Relaxed surfaces of GaSe3Pt (P-3m1)

Miller indices refer to the conventional cell with roughly a = 3.7 Å, c = 18.7 Å. A slab's termination, or an adsorbate's site, needn't be the most stable one. Unless it was free, the lattice is the bulk crystal's, which may come from another functional.

A (0001) slab (2 Ga, 2 Pt and 6 Se atoms), relaxed in r2SCAN+rVV10 with the first 4 atoms held:
10
Lattice="3.7349 0 0 -1.8675 3.2345 0 0 0 29.9547" pbc="T T F"
Se 0 2.156 11.865
Se 1.867 1.078 14.967
Pt 0 0 16.268
Se 0 2.156 17.559
Se 1.867 1.078 7.108
Ga 0 0 8.274
Ga 0 0 10.7
Se 1.867 1.078 20.163
Pt 0 0 21.447
Se 0 2.156 22.757

A (0001) slab (2 Ga, 2 Pt and 6 Se atoms), relaxed in r2SCAN+rVV10:
10
Lattice="3.7349 0 0 -1.8675 3.2345 0 0 0 30.3624" pbc="T T F"
Se 1.867 1.078 7.101
Pt 0 0 8.402
Se 0 2.156 9.694
Se 1.867 1.078 12.805
Ga 0 0 13.969
Ga 0 0 16.394
Se 0 2.156 17.557
Se 1.867 1.078 20.669
Pt 0 0 21.96
Se 0 2.156 23.262
